Relaxed structures: amorphous C70H30 at 1.951 g/cm³

A learned potential made each cell by melting and quenching, and DFT then relaxed it at 0 K.

A cell of the glass, at a fixed density (C89H38), relaxed in r2SCAN+rVV10:
127
Lattice="9.8043 0 0 0 9.8043 0 0 0 9.8043" pbc="T T T"
C 1.089 6.073 0.028
C 3.974 3.721 0.108
C 9.045 9.49 0.199
C 4.546 9.681 0.316
H 1.531 1.846 0.388
C 5.048 4.616 0.37
H 7.512 1.454 0.604
C 5.551 0.781 0.652
C 2.797 3.567 0.771
C 6.864 6.638 0.826
C 8.275 3.449 0.93
C 2.247 8.778 0.88
C 9.325 4.32 1.005
H 7.661 7.333 1.049
C 3.406 9.611 1.201
C 1.108 6.661 1.427
C 4.911 5.44 1.476
C 9.126 9.748 1.645
C 5.409 1.752 1.733
H 2.526 3.963 1.736
C 5.798 6.469 1.739
C 1.566 7.945 1.822
H 0.191 0.564 1.859
H 8.241 0.472 1.99
C 7.758 2.906 2.098
H 4.077 5.28 2.152
H 9.188 8.827 2.236
C 3.318 0.723 2.303
C 6.395 2.575 2.256
C 0.123 4.567 2.271
H 7.102 8.666 2.367
C 4.242 1.758 2.537
C 0.865 5.758 2.474
C 5.788 7.164 2.977
H 6.091 2.944 3.22
C 6.713 8.125 3.222
C 1.647 8.286 3.196
H 6.896 0.728 3.259
C 2.265 0.903 3.27
C 8.501 2.921 3.326
C 9.703 3.711 3.364
H 0.322 0.069 3.648
C 3.735 2.653 3.662
C 1.387 9.639 3.745
C 1.375 6.011 3.761
H 5.196 6.753 3.794
H 7.004 5.599 3.874
C 2.463 2.036 4.006
C 1.873 7.274 4.105
H 5.365 3.909 4.195
C 7.103 0.986 4.291
C 7.962 2.221 4.422
C 4.312 3.719 4.379
C 0.888 3.753 4.418
H 8.671 5.529 4.378
H 3.879 8.949 4.444
C 7.403 8.277 4.466
H 6.099 1.158 4.723
C 1.553 4.93 4.654
C 7.658 5.744 4.731
H 1.536 9.58 4.817
C 7.794 9.62 4.907
C 1.476 2.516 5.026
H 0.736 1.74 5.209
C 7.717 7.174 5.222
C 2.551 7.527 5.333
H 0.251 8.344 5.305
C 3.882 4.674 5.419
C 3.53 8.516 5.383
C 2.621 5.201 5.633
C 8.32 2.513 5.755
C 7.365 4.777 5.837
H 6.149 9.437 5.927
C 8.673 9.798 5.91
H 1.958 2.798 5.965
C 4.929 5.343 6.236
C 9.478 8.562 6.201
C 8.305 3.766 6.333
C 2.389 6.515 6.441
C 8.606 7.377 6.436
H 2.091 0.581 6.484
H 9.247 6.485 6.47
C 8.551 1.32 6.646
C 6.246 4.756 6.558
C 4.164 8.863 6.565
H 4.748 2.863 6.707
C 5.494 9.197 6.733
H 1.364 6.502 6.831
H 0.366 8.604 7.011
H 7.577 1.191 7.174
C 4.676 6.287 7.155
C 1.753 0.209 7.436
H 2.33 2.116 7.584
C 8.913 4.004 7.585
C 3.392 6.828 7.562
C 9.561 1.651 7.682
C 5.082 2.964 7.745
H 5.524 6.614 7.734
C 7.978 7.429 7.823
H 5.65 2.032 7.905
C 5.988 4.144 7.905
C 3.628 8.374 7.87
C 5.934 8.944 8.003
C 0.565 0.542 8.09
C 9.734 2.944 8.129
C 2.418 9.093 8.211
C 8.955 5.118 8.378
C 7.31 8.658 8.37
C 2.714 2.514 8.492
C 8.012 6.245 8.504
H 3.122 6.329 8.499
C 3.937 3.009 8.661
H 6.807 1.428 8.857
C 4.769 8.641 8.956
C 0.728 3.525 9.137
H 0.893 6.834 9.081
C 6.057 4.831 9.155
C 0.397 9.509 9.212
C 1.72 8.914 9.4
C 7.761 9.468 9.39
C 0.14 4.875 9.545
C 6.971 5.914 9.477
H 4.96 7.693 9.474
C 1.874 2.784 9.711
H 2.104 5.69 9.668
C 6.887 0.844 9.781
H 7.762 3.316 9.793

A cell of the glass, at a fixed density (C89H38), relaxed in r2SCAN+rVV10:
127
Lattice="9.8043 0 0 0 9.8043 0 0 0 9.8043" pbc="T T T"
C 1.996 5.376 0.005
H 7.588 1.266 0.083
C 0.054 2.319 0.075
C 6.404 7.983 0.14
C 0.127 3.767 0.172
C 5.415 7.027 0.216
C 3.277 5.716 0.296
H 1.483 7.68 0.409
H 9.033 1.806 0.542
H 5.715 4.022 0.488
C 6.963 0.598 0.679
C 1.364 4.285 0.779
C 7.696 7.519 0.817
C 5.558 1.109 0.852
H 2.016 3.451 1.005
H 3.569 3.764 1.038
H 9.268 8.977 0.983
H 3.525 9.09 1.027
C 5.999 5.996 1.072
C 5.382 4.699 1.287
C 3.901 4.774 1.253
C 7.232 6.307 1.559
H 1.215 8.592 1.619
C 8.462 8.626 1.643
C 2.936 9.802 1.573
C 4.754 1.763 1.753
H 1.125 4.707 1.758
C 7.629 0.03 1.858
C 3.414 1.219 1.888
H 3.521 4.996 2.255
H 4.1 7.612 2.291
C 1.795 9.234 2.281
C 7.951 5.414 2.438
C 5.798 4.105 2.59
C 2.692 1.999 2.845
C 7.315 4.196 2.774
C 5 2.771 2.873
C 0.889 0.39 2.954
C 9.258 5.675 2.978
C 0.166 6.924 2.992
C 9.09 8.159 2.966
C 7.604 0.617 3.062
C 1.373 1.604 3.302
C 8.042 3.108 3.324
C 3.839 7.96 3.303
C 7.21 1.938 3.421
C 3.574 2.866 3.412
H 5.413 4.77 3.374
C 1.518 6.946 3.366
C 2.343 8.229 3.408
H 4.39 8.899 3.438
C 0.087 4.604 3.638
H 8.229 7.844 3.568
C 9.38 3.306 3.746
C 9.651 9.412 3.772
C 5.868 2.106 3.917
C 2.154 5.808 3.943
H 6.32 7.474 3.896
C 8.363 0.275 4.201
C 1.375 4.708 4.187
C 4.33 6.929 4.267
C 0.699 2.437 4.351
C 3.538 5.821 4.449
H 6.68 5.28 4.711
C 3.309 3.286 4.773
C 5.722 7.162 4.772
C 2.051 8.805 4.76
C 1.747 3.457 4.929
C 0.711 9.123 4.954
H 0.321 1.785 5.144
C 3.947 4.62 5.088
C 5.502 1.706 5.16
H 8.42 7.064 5.295
H 5.715 8.059 5.415
C 7.831 0.374 5.508
C 6.49 6.037 5.472
H 4.036 8.902 5.622
C 4.118 2.27 5.742
C 2.972 8.973 5.792
C 6.505 0.879 5.898
H 3.452 1.442 5.995
H 1.519 3.584 5.992
C 7.847 6.468 6.004
C 4.74 4.502 6.248
H 8.441 5.581 6.24
C 0.223 9.324 6.222
C 8.667 9.593 6.532
C 5.759 5.319 6.566
H 0.753 6.423 6.746
C 4.176 3.273 6.917
H 7.728 7.045 6.92
H 3.116 3.513 7.047
H 2.314 5.672 7.136
C 2.494 9.153 7.083
C 6.142 0.448 7.162
H 0.796 4.744 7.304
C 1.122 9.104 7.273
H 5.144 0.707 7.436
C 1.258 5.727 7.424
H 6.179 5.332 7.557
H 7.911 3.996 7.849
C 8.218 9.18 7.804
C 6.886 9.527 8.072
C 4.545 2.817 8.294
C 3.33 9.077 8.297
H 5.565 2.447 8.378
C 0.656 8.485 8.434
C 3.501 1.765 8.647
H 2.105 3.271 8.609
C 9.11 8.366 8.651
C 2.234 2.209 8.812
C 3.939 0.379 8.851
C 7.764 4.198 8.918
C 1.117 6.17 8.88
H 4.439 3.679 8.951
H 6.988 4.949 9.016
C 3.138 7.813 8.964
C 1.615 7.579 9.127
C 1.088 1.585 9.397
H 7.421 3.269 9.379
C 9.454 6.066 9.383
C 6.344 9.346 9.444
H 1.069 0.514 9.516
C 8.711 7.216 9.499
C 9.024 4.674 9.552
C 3.979 6.924 9.627
C 5.067 0.269 9.673

A cell of the glass, at a fixed density (C88H38), relaxed in r2SCAN+rVV10:
126
Lattice="9.7687 0 0 0 9.7687 0 0 0 9.7687" pbc="T T T"
H 9.745 8.15 0.018
H 8.362 0.078 0.116
C 8.011 5.217 0.089
C 8.63 1.151 0.17
C 6.438 2.431 0.165
H 3.084 8.049 0.279
C 9.332 7.22 0.388
C 3.835 2.302 0.485
C 1.312 1.87 0.613
H 5.39 4.775 0.677
H 2.207 6.185 0.762
H 6.013 9.243 0.803
H 3.457 0.173 1.057
H 2.07 4.048 1.116
H 8.588 1.414 1.221
C 4.894 7.385 1.263
C 3.423 7.845 1.297
C 8.212 4.853 1.408
C 6.811 2.729 1.571
C 9.747 6.744 1.62
C 2.457 6.704 1.71
H 7.843 8.015 1.75
C 5.747 8.615 1.66
C 3.623 2.749 1.881
C 3.399 9.28 1.927
C 1.245 2.335 2.006
C 2.282 3.472 2.022
C 7.578 3.72 2.047
H 7.167 0.67 2.051
C 9.144 5.625 2.141
H 0.267 2.763 2.245
C 1.194 7.336 2.208
C 6.481 1.481 2.268
C 5.268 6.469 2.383
C 6.971 8.03 2.395
C 4.798 9.491 2.62
C 2.138 9.602 2.634
C 5.26 1.198 2.7
C 2.988 5.66 2.655
C 1.176 8.589 2.807
C 4.354 2.344 2.94
C 4.331 5.549 2.889
C 6.519 6.671 2.905
C 1.49 1.149 3.06
H 7.799 3.643 3.099
H 8.385 2.028 3.201
C 2.217 4.469 3.219
H 7.217 8.653 3.253
C 0.005 9.141 3.44
C 9.45 5.327 3.528
C 0.147 0.696 3.582
C 4.866 4.634 3.817
H 8.968 8.528 3.808
H 2.065 1.602 3.899
C 0.877 4.747 3.91
C 4.802 8.911 3.929
C 7.013 5.798 3.975
C 8.896 1.641 4.077
C 4.313 3.284 4.183
C 2.985 3.822 4.336
C 8.341 5.407 4.429
H 7.171 0.381 4.451
H 9.363 2.515 4.535
C 6.046 4.907 4.486
C 5.015 8.242 4.915
C 7.853 1.035 4.999
C 1.013 4.39 5.248
H 7.24 1.848 5.378
H 5.538 2.023 5.464
C 2.327 3.911 5.541
C 5.069 3.001 5.561
C 6.198 4.003 5.56
H 3.059 6.526 5.577
H 7.431 8.281 5.646
H 3.995 0.937 5.66
C 8.461 4.719 5.683
H 2.336 8.955 5.893
H 0.444 1.497 6.022
C 8.491 0.271 6.1
C 4.889 7.533 6.097
C 0.005 4.489 6.185
C 7.356 4.05 6.282
C 3.794 6.79 6.33
C 9.741 0.606 6.426
C 7.756 8.802 6.569
C 3.778 1.324 6.653
C 2.802 3.558 6.765
C 4.142 2.794 6.864
H 5.862 0.069 6.995
C 2.23 9.129 6.973
H 7.537 3.453 7.171
C 5.711 7.72 7.348
C 8.671 7.901 7.306
C 3.022 0.551 7.441
H 4.961 5.157 7.39
H 7.916 5.813 7.421
H 6.421 6.892 7.386
C 6.48 9.022 7.384
C 0.77 9.58 7.36
C 0.643 4.76 7.473
C 0.124 8.31 7.576
C 2.294 7.768 7.709
C 3.453 6.887 7.776
C 1.844 3.924 7.867
C 0.314 6.028 7.862
C 8.615 6.511 7.856
C 1.054 7.278 7.915
H 7.277 1.547 8.193
C 4.824 3.24 8.186
H 1.392 3.002 8.264
C 5.061 4.587 8.308
H 3.154 5.967 8.268
H 6.745 9.272 8.415
C 4.689 7.529 8.473
C 1.045 0.605 8.587
C 2.389 0.97 8.637
H 2.353 4.36 8.733
H 4.414 8.536 8.806
C 7.449 1.832 9.228
H 7.479 4.557 9.188
C 8.521 6.405 9.366
C 5.007 2.49 9.473
C 5.227 5.347 9.538
C 0.319 1.254 9.598
C 2.598 1.812 9.729
C 5.079 6.697 9.663

A cell of the glass, at a fixed density (C89H38), relaxed in r2SCAN+rVV10:
127
Lattice="9.8043 0 0 0 9.8043 0 0 0 9.8043" pbc="T T T"
C 2.313 2.028 0.197
C 4.608 5.616 0.154
C 7.657 8.705 0.321
C 3.286 3.152 0.386
H 7.181 4.756 0.465
C 6.22 0.809 0.624
H 9.765 8.522 0.722
H 0.238 1.831 0.862
H 5.86 7.083 0.908
C 8.865 9.093 0.95
C 6.463 9.361 0.947
C 7.514 3.878 1.047
C 3.391 0.069 1.149
C 9.803 5.035 1.064
C 3.767 8.486 1.122
C 1.24 1.924 1.277
C 3.847 5.381 1.301
H 1.433 6.674 1.378
C 3.325 4.059 1.479
C 8.837 4.271 1.648
H 5.928 8.849 1.738
H 1.21 2.872 1.824
C 0.692 6.048 1.844
C 8.971 0.227 1.951
H 8.107 0.811 2.249
H 5.82 2.989 2.161
C 1.528 0.85 2.266
C 6.583 3.76 2.277
C 3.79 7.732 2.29
C 2.904 0.521 2.406
H 6.054 4.711 2.395
C 3.664 6.326 2.383
C 0.42 0.195 2.752
C 3.015 3.644 2.769
H 2.794 2.608 2.934
C 8.852 4.145 3.128
C 0.262 6.39 3.08
H 5.668 1.026 3.178
H 7.584 7.726 3.225
H 9.687 3.495 3.447
C 4.2 8.52 3.438
C 7.488 3.542 3.523
C 3.662 0.112 3.624
H 7.631 2.455 3.64
C 0.126 8.919 3.631
C 9.09 5.512 3.674
C 3.273 5.831 3.653
C 4.781 1.205 3.777
H 5.581 7.015 3.758
C 0.799 7.624 3.757
C 3.101 4.469 3.86
C 5.289 8.024 4.041
C 7.554 8.451 4.028
H 0.504 1.865 4.329
C 8.69 9.131 4.369
C 4.65 2.272 4.61
C 1.89 7.669 4.574
C 6.347 8.774 4.616
C 2.751 0.169 4.81
C 8.415 5.845 4.766
C 2.849 6.643 4.761
C 6.905 3.975 4.856
C 3.296 2.484 5.148
C 2.383 1.499 5.211
C 2.856 3.886 5.219
H 8.602 6.826 5.165
C 0.915 1.768 5.337
C 5.667 3.219 5.298
C 2.031 8.954 5.3
C 8.672 0.225 5.446
H 1.809 4 5.501
C 6.283 9.799 5.546
C 7.553 5.013 5.569
H 0.71 2.713 5.839
H 5.053 3.966 5.786
H 0.46 5.77 5.775
H 5.347 0.291 5.976
C 7.44 0.556 6.045
H 3.403 4.409 5.989
H 4.458 6.116 6.013
C 3.404 6.404 6.018
C 0.141 0.664 6.078
H 5.979 2.576 6.14
H 4.218 8.776 6.433
C 1.152 9.303 6.45
H 6.437 7.73 6.573
H 0.551 8.424 6.708
C 0.308 6.123 6.784
C 7.625 5.666 6.912
C 7.341 1.395 7.244
C 2.794 6.336 7.245
C 8.816 6.395 7.298
C 9.641 1.274 7.387
C 5.797 7.801 7.435
C 4.598 8.378 7.36
H 5.988 3.764 7.497
C 1.444 6.165 7.618
C 8.521 2.005 7.703
H 0.256 3.884 7.676
C 1.739 0.045 7.754
C 6.605 5.722 7.888
H 5.486 0.667 8.046
C 5.78 4.667 8.041
H 3.47 6.166 8.064
C 6.333 1.327 8.172
H 4.045 2.735 8.249
C 0.746 0.845 8.302
C 8.755 7.355 8.368
C 3.838 8.599 8.549
C 9.551 3.954 8.632
C 6.331 7.039 8.622
H 9.676 7.888 8.572
C 2.842 9.644 8.613
C 8.541 2.972 8.778
C 4.796 4.588 9.03
C 1.264 5.828 8.971
H 1.816 2.353 9.086
C 4.032 3.426 9.089
C 7.621 7.73 9.074
H 0.561 0.955 9.346
C 6.638 1.739 9.53
C 0.269 4.96 9.463
H 2.034 6.168 9.649
C 4.243 7.993 9.703
C 2.926 0.656 9.777
C 7.572 2.811 9.775
C 5.309 6.924 9.776

A cell of the glass, at a fixed density (C89H38), relaxed in r2SCAN+rVV10:
127
Lattice="9.8043 0 0 0 9.8043 0 0 0 9.8043" pbc="T T T"
C 3.972 4 0.035
H 1.851 3.941 0.375
C 3.068 8.436 0.384
C 6.791 3.502 0.475
C 8.328 5.945 0.453
C 8.264 3.359 0.624
C 2.032 9.39 0.613
H 9.715 7.583 0.697
C 7.736 8.431 0.728
C 4.428 2.91 0.902
C 8.86 4.716 0.952
H 6.704 8.166 0.983
C 5.843 2.706 1.105
C 8.73 7.272 1.084
C 4.517 6.701 1.177
C 0.008 1.42 1.308
H 2.481 2.251 1.444
H 7.999 9.282 1.352
C 3.721 7.795 1.518
C 3.542 2.1 1.598
C 8.765 2.414 1.744
C 1.784 9.758 1.927
C 6.304 1.708 2.026
H 1.183 6.296 1.99
H 6.457 6.419 2.049
C 9.593 4.68 2.066
C 5.428 6.103 2.167
C 0.538 0.619 2.272
C 3.958 1.042 2.42
C 7.685 1.573 2.366
C 5.368 0.836 2.602
C 9.01 6.912 2.578
C 0.376 5.933 2.653
C 3.071 9.731 2.664
H 3.153 4.853 2.771
C 3.731 8.5 2.829
C 9.329 3.442 2.856
H 1.578 2.745 3.183
H 7.234 3.885 3.159
C 5.181 5.317 3.208
C 8.113 0.749 3.399
H 7.273 7.63 3.406
C 5.836 9.597 3.447
C 9.568 0.438 3.531
C 3.891 4.714 3.562
C 8.205 7.135 3.624
C 0.725 3.146 3.744
H 3.986 3.643 3.781
C 8.128 3.752 3.764
C 4.901 8.572 3.824
H 6.003 5.132 3.894
C 0.98 5.639 3.983
C 7.104 9.779 4.063
H 8.282 4.658 4.327
C 1.148 4.4 4.432
H 1.384 9.248 4.372
H 0.488 2.409 4.51
H 7.962 2.941 4.471
H 3.513 5.173 4.474
H 1.371 6.488 4.542
C 0.387 9.63 4.568
H 3.971 0.202 4.867
C 8.458 6.799 5.099
C 5.103 7.934 5.059
H 8.862 5.801 5.222
H 3.174 7.086 5.303
C 7.291 9.122 5.291
H 2.395 0.652 5.364
H 1.68 4.226 5.352
H 9.305 7.396 5.431
C 6.425 8.064 5.631
C 3.364 0.342 5.75
H 5.964 1.018 5.935
C 7.23 6.924 6.004
C 3.948 7.513 5.959
C 9.735 9.513 5.987
C 8.28 9.671 6.228
C 5.325 1.811 6.291
H 2.364 5.557 6.294
H 0.069 8.456 6.299
C 3.976 1.583 6.39
C 3.321 8.819 6.503
C 5.898 3.053 6.626
C 6.766 5.774 6.649
C 5.052 4.169 6.739
C 0.813 1.789 6.941
C 9.443 2.568 6.922
C 3.199 2.674 6.874
C 7.243 3.281 6.929
C 3.716 3.969 6.854
C 7.671 4.667 6.948
C 5.408 5.523 6.897
C 0.827 0.441 6.966
C 8.139 2.156 7.075
C 3.031 5.289 7.119
C 4.183 6.409 7.126
C 7.772 0.733 7.24
C 1.871 2.659 7.304
C 9.794 3.854 7.367
C 8.976 4.954 7.367
C 1.329 3.861 7.734
C 2.752 8.824 7.761
C 9.62 6.15 7.877
H 9.055 7.069 7.911
C 1.663 9.692 8.03
H 5.985 9.562 8.102
C 2.064 5.031 8.3
C 6.949 0.196 8.403
C 1.059 6.159 8.416
H 7.65 8.012 8.389
C 4.157 7.012 8.535
H 1.383 7.06 8.915
C 3.349 8.102 8.85
H 8.892 9.112 8.869
C 7.842 8.86 9.045
H 6.726 1.016 9.093
H 9.343 1.315 9.074
H 6.673 6.719 9.212
C 1.344 0.211 9.345
H 0.926 2.277 9.397
H 8.633 3.041 9.447
C 5.017 4.904 9.474
C 2.646 4.372 9.573
C 6.365 4.664 9.64
C 7.18 5.837 9.564
C 4.596 6.291 9.613
C 0.434 1.337 9.706

A cell of the glass, at a fixed density (C88H38), relaxed in r2SCAN+rVV10:
126
Lattice="9.7687 0 0 0 9.7687 0 0 0 9.7687" pbc="T T T"
H 5.591 1.626 0.146
C 4.494 1.727 0.107
C 3.665 5.711 0.238
H 6.197 3.34 0.3
H 7.307 7.277 0.338
C 0.768 6.281 0.444
C 6.267 6.929 0.384
C 5.431 8.181 0.726
C 4.608 4.684 0.805
C 3.434 9.415 1.126
H 6.247 6.21 1.208
H 1.697 8.072 1.171
H 7.095 9.453 1.177
C 9.2 8.407 1.347
C 9.077 1.055 1.361
C 9.177 3.457 1.357
C 9.414 5.977 1.416
C 3.237 6.606 1.389
C 1.788 7.018 1.379
C 4.09 1.934 1.532
C 4.072 8.001 1.481
C 6.246 9.028 1.694
C 3.572 0.811 2.046
C 9.078 4.757 1.982
C 9.041 7.199 2.035
H 5.669 0.088 2.104
C 8.996 2.27 2.056
C 4.314 4.395 2.085
C 9.081 9.591 2.097
H 1.446 6.916 2.408
H 5.723 2.831 2.529
H 6.587 8.417 2.53
C 4.624 2.92 2.562
H 4.312 8.06 2.551
C 3.506 5.586 2.659
H 1.973 4.091 3.003
H 1.362 1.355 3.173
C 8.314 4.767 3.17
H 4.137 6.151 3.348
C 8.531 7.212 3.331
C 2.335 5.033 3.424
C 3.451 0.855 3.5
C 8.821 9.592 3.486
C 8.888 2.399 3.565
H 0.066 2.87 3.828
C 7.894 3.563 3.819
C 7.992 5.996 3.762
C 2.022 0.856 3.878
C 4.104 2.226 3.917
H 3.989 0.027 3.974
C 8.434 8.394 4.122
H 3.269 2.85 4.263
C 8.836 1.065 4.359
C 6.767 3.698 4.604
C 1.783 5.349 4.609
C 6.952 6.117 4.669
C 6.134 4.986 4.827
H 7.89 1.079 4.909
H 1.156 3.327 5.045
C 1.58 0.459 5.067
H 1.18 7.327 5.134
C 4.959 2.059 5.176
H 9.65 4.556 5.243
H 4.123 4.346 5.256
C 0.955 4.357 5.349
C 4.835 5.149 5.335
C 6.785 7.29 5.431
C 7.739 8.307 5.407
C 0.151 0.682 5.473
C 6.088 2.76 5.474
C 1.887 6.57 5.508
C 3.25 7.165 5.624
H 9.655 9.4 5.594
C 4.445 6.445 5.706
C 3.433 8.538 6.01
C 2.648 9.675 5.985
H 5.368 9.513 6.144
C 5.546 7.289 6.262
C 4.338 1.71 6.492
H 2.891 3.134 6.462
H 7.164 0.316 6.551
C 4.86 8.646 6.555
C 7.784 9.183 6.697
C 3.247 0.965 6.79
C 1.298 4.545 6.812
H 7.227 4.934 6.811
C 6.057 3.121 6.917
C -0.001 1.132 6.955
C 1.445 6.117 6.989
H 8.317 2.732 7.058
C 2.552 3.799 7.232
H 9.083 6.565 7.23
H 0.322 7.971 7.187
H 0.985 0.992 7.403
C 6.532 4.353 7.402
H 7.237 8.592 7.422
C 5.004 2.481 7.516
C 9.28 2.488 7.529
C 8.931 9.75 7.532
H 2.323 6.306 7.607
C 0.274 6.943 7.618
C 0.333 3.799 7.664
H 2.844 1.12 7.783
C 5.731 7.154 7.785
C 5.142 8.359 8.001
C 3.128 3.788 8.47
C 6.103 4.881 8.608
C 4.432 2.937 8.825
C 6.109 6.265 8.819
C 0.296 4.242 8.937
C 9.032 9.548 8.913
C 9.047 2.224 9.019
C 0.169 7.204 9.118
H 2.38 8.717 9.055
H 6.088 9.729 9.131
H 4.051 6.306 9.178
C 5.181 9.101 9.242
C 2.614 4.814 9.392
C 1.299 5.091 9.527
C 4.065 0.27 9.611
H 1.876 0.609 9.637
C 5.422 3.942 9.578
C 9.325 8.334 9.647
C 2.643 9.605 9.627
C 9.058 1.011 9.697
C 9.312 3.361 9.751
